Relaxed structures: P-1 HfZrO4(001) [baddeleyite (001)] on F-43m ZnS(100)

1 cell of HfZrO4(001) on 2 of ZnS(100), with [010] along [001]; the film is strained by +4.9% and +3.4% in the plane and −3.5% along its normal. The learned potential PET-MAD placed the film on the substrate, for up to three pairs of terminations. DFT then relaxed up to 6 Å on each side of the interface, with the rest of the substrate held and the rest of the film rigid, and the same atoms of each slab alone.

The strained slab of P-1 HfZrO4(001) [baddeleyite (001)] alone (8 Hf, 32 O and 8 Zr atoms), relaxed in r2SCAN+rVV10:
48
Lattice="3.7975 3.7975 0 -3.7975 3.7975 0 0 0 33.6" pbc="T T F"
O 2.21 4.004 6.921
O -1.366 3.851 7.255
Zr -1.575 5.983 7.724
Hf -1.487 2.022 7.967
O 0.324 5.943 8.401
O 0.445 1.674 8.728
O 2.17 3.364 9.485
O -1.529 2.683 9.987
Hf 0.225 6.791 10.333
Zr 0.465 2.835 10.627
O 0.017 4.866 10.937
O 0.789 0.874 11.529
O 2.519 3.087 11.918
O -0.445 2.88 12.61
Zr -0.974 4.935 12.803
Hf -0.748 0.89 13.236
O 1.022 5.232 13.43
O -2.598 4.364 14.188
O -1.035 6.528 14.367
O -0.858 1.861 15.124
Hf 0.912 6.207 15.318
Zr 1.136 2.164 15.752
O 0.611 4.217 15.947
O -2.325 3.988 16.706
O -0.666 6.274 16.891
O 0.203 2.248 17.652
Zr -0.326 4.303 17.846
Hf -0.1 0.258 18.278
O 1.67 4.6 18.472
O -1.95 3.733 19.231
O -0.387 5.896 19.41
O -0.21 1.229 20.167
Hf 1.56 5.575 20.361
Zr -2.013 5.33 20.794
O 1.259 3.585 20.99
O -1.7 3.381 21.68
O 0.029 5.593 22.065
O 0.797 1.593 22.657
Zr 0.356 3.636 22.972
Hf -3.199 3.466 23.272
O 2.341 3.776 23.62
O -1.345 3.106 24.122
O 0.368 4.842 24.858
O 0.495 0.563 25.192
Hf 2.302 4.486 25.63
Zr -1.407 4.327 25.866
O 2.184 2.656 26.36
O -1.399 2.507 26.678

The interface (8 Hf, 32 O, 14 S, 14 Zn and 8 Zr atoms), relaxed in r2SCAN+rVV10:
76
Lattice="3.7975 3.7975 0 -3.7975 3.7975 0 0 0 51.2" pbc="T T F"
Zn 1.893 1.901 6.728
S -0.215 1.901 6.928
S 0.205 5.699 6.924
Zn -0.002 0.001 8.315
Zn -0.002 3.801 8.315
S -1.901 3.815 9.667
S 1.896 3.783 9.665
Zn -1.898 1.899 11.005
Zn 1.899 1.901 11.027
S 0 1.899 12.349
S 0 5.696 12.349
Zn 0 0 13.691
Zn 0 3.797 13.691
S -1.899 3.798 15.034
S 1.899 3.797 15.034
Zn -1.899 1.899 16.377
Zn 1.899 1.899 16.377
S 0 1.899 17.719
S 0 5.696 17.719
Zn 0 3.793 19.049
Zn -3.791 3.801 19.071
S -1.88 3.77 20.401
S 1.885 3.825 20.395
Zn 1.887 1.908 21.684
Zn 1.856 5.692 21.803
S 0.047 1.666 23.047
S -0.076 5.894 23.156
Zn -0.165 3.75 23.77
O -1.86 3.696 24.804
O 1.253 3.818 25.222
Hf 1.527 1.737 25.537
Zr 1.404 5.755 25.814
O -0.376 1.659 26.206
O -0.548 6.086 26.623
O -2.21 4.263 27.251
O 1.439 5.023 27.824
Zr -0.301 0.819 28.126
Hf -0.543 4.794 28.447
O -0.055 2.78 28.719
O 2.91 2.936 29.355
O -2.562 4.545 29.699
O 0.39 4.725 30.396
Hf 0.938 2.698 30.59
Zr 0.693 6.719 31.024
O -1.052 2.396 31.219
O 2.517 3.259 31.978
O 1.005 1.12 32.162
O 0.776 5.786 32.924
Zr -0.966 1.46 33.117
Hf -1.214 5.484 33.55
O -0.669 3.456 33.744
O 2.261 3.633 34.502
O 0.628 1.399 34.681
O -0.242 5.373 35.439
Hf 0.306 3.346 35.632
Zr 0.061 7.367 36.066
O -1.683 3.045 36.262
O 1.885 3.907 37.021
O 0.373 1.768 37.205
O 0.145 6.434 37.967
Zr -1.597 2.108 38.16
Hf 1.952 2.334 38.593
O -1.3 4.104 38.787
O 1.671 4.277 39.467
O -0.021 2.102 39.851
O -0.814 6.053 40.443
Hf -0.363 4.039 40.758
Zr 3.206 4.187 41.051
O -2.334 3.892 41.407
O 1.335 4.557 41.9
O -0.37 2.879 42.654
O 3.288 3.322 42.99
Zr -2.307 3.224 43.46
Hf 1.394 3.372 43.634
O -2.225 5.085 44.153
O 1.378 5.175 44.475

The strained slab of P-1 HfZrO4(001) [baddeleyite (001)] alone (8 Hf, 32 O and 8 Zr atoms), relaxed in r2SCAN+rVV10:
48
Lattice="3.7975 3.7975 0 -3.7975 3.7975 0 0 0 33.6" pbc="T T F"
O -2.279 3.635 6.915
O 1.307 3.727 7.27
Hf 1.498 1.623 7.763
Zr 1.404 5.589 7.94
O -0.396 1.672 8.402
O -0.531 5.927 8.742
O -2.237 4.258 9.493
O 1.436 4.941 9.999
Zr -0.316 0.834 10.346
Hf -0.54 4.778 10.638
O -0.083 2.77 10.944
O 2.915 2.918 11.539
O -2.574 4.542 11.922
O 0.397 4.717 12.606
Hf 0.945 2.69 12.8
Zr 0.7 6.711 13.234
O -1.044 2.388 13.429
O 2.524 3.251 14.188
O 1.012 1.112 14.372
O 0.784 5.778 15.134
Zr -0.958 1.452 15.327
Hf -1.206 5.476 15.76
O -0.661 3.448 15.954
O 2.269 3.625 16.712
O 0.635 1.391 16.892
O -0.235 5.365 17.649
Hf 0.314 3.338 17.843
Zr 0.068 7.359 18.276
O -1.676 3.037 18.472
O 1.892 3.899 19.231
O 0.381 1.76 19.415
O 0.152 6.426 20.177
Zr -1.59 2.1 20.37
Hf 1.96 2.326 20.802
O -1.293 4.096 20.997
O 1.678 4.269 21.677
O -0.014 2.094 22.061
O -0.806 6.045 22.653
Hf -0.355 4.031 22.968
Zr 3.214 4.179 23.261
O -2.327 3.884 23.617
O 1.343 4.549 24.11
O -0.362 2.871 24.864
O 3.296 3.314 25.2
Zr -2.3 3.216 25.671
Hf 1.402 3.364 25.844
O -2.217 5.077 26.363
O 1.386 5.167 26.685

The interface (8 Hf, 32 O, 14 S, 14 Zn and 8 Zr atoms), relaxed in r2SCAN+rVV10:
76
Lattice="3.7975 3.7975 0 -3.7975 3.7975 0 0 0 53.76" pbc="T T F"
S -0.004 1.899 7.085
Zn -0.004 0.452 8.694
Zn -0.002 3.349 8.693
S -1.901 3.801 9.956
S 1.893 3.801 9.958
Zn -1.876 5.699 11.31
Zn 1.87 5.699 11.312
S -0.003 1.899 12.638
S -0.003 5.697 12.667
Zn 0 0 13.993
Zn 0 3.797 13.993
S -1.899 3.798 15.336
S 1.899 3.797 15.336
Zn -1.899 1.899 16.678
Zn 1.899 1.899 16.678
S 0 1.899 18.021
S 0 5.696 18.021
Zn 0 0 19.364
Zn 0 3.797 19.364
S -1.891 3.818 20.701
S 1.889 3.772 20.706
Zn -1.85 1.897 21.996
Zn 1.852 1.9 22.096
S 0.052 5.747 23.334
S -0.05 1.726 23.45
Zn -0.302 3.736 24.365
Zn 0.132 7.267 25.109
S -1.737 4.349 25.895
O -0.247 6.648 26.883
O -0.103 2.258 27.514
Hf -2.106 2.699 27.851
Zr 1.788 2.501 28.061
O 1.437 4.522 28.326
O -1.566 4.35 29.012
O 0.233 6.558 29.406
O 1.016 2.57 30.061
Zr 0.502 4.613 30.278
Hf -3.071 4.381 30.682
O 2.501 4.893 30.886
O -1.12 4.02 31.604
O 0.458 6.148 31.873
O 0.643 1.493 32.594
Hf -1.384 2.042 32.787
Zr -1.16 5.594 33.221
O 2.112 3.849 33.416
O -0.823 3.62 34.176
O 0.836 5.906 34.36
O 1.704 1.88 35.121
Zr 1.175 3.935 35.315
Hf -2.396 3.688 35.747
O 3.171 4.232 35.941
O -0.449 3.365 36.7
O 1.114 5.529 36.879
O -2.506 4.659 37.636
Hf -0.736 1.41 37.83
Zr -0.512 4.962 38.264
O 2.76 3.218 38.459
O -0.175 2.989 39.218
O 1.484 5.274 39.402
O -1.445 5.046 40.164
Zr 1.823 3.304 40.358
Hf -1.748 3.056 40.79
O 0.022 7.398 40.984
O 0.195 2.774 41.664
O 1.818 4.88 42.049
O -1.827 4.087 42.641
Hf -0.043 0.741 42.955
Zr 0.105 4.31 43.249
O -0.19 6.364 43.605
O 0.475 2.439 44.097
O 2.594 4.531 44.852
O -0.76 4.392 45.187
Zr -0.858 6.391 45.658
Hf -0.71 2.498 45.831
O 1.003 6.474 46.351
O 1.093 2.482 46.673
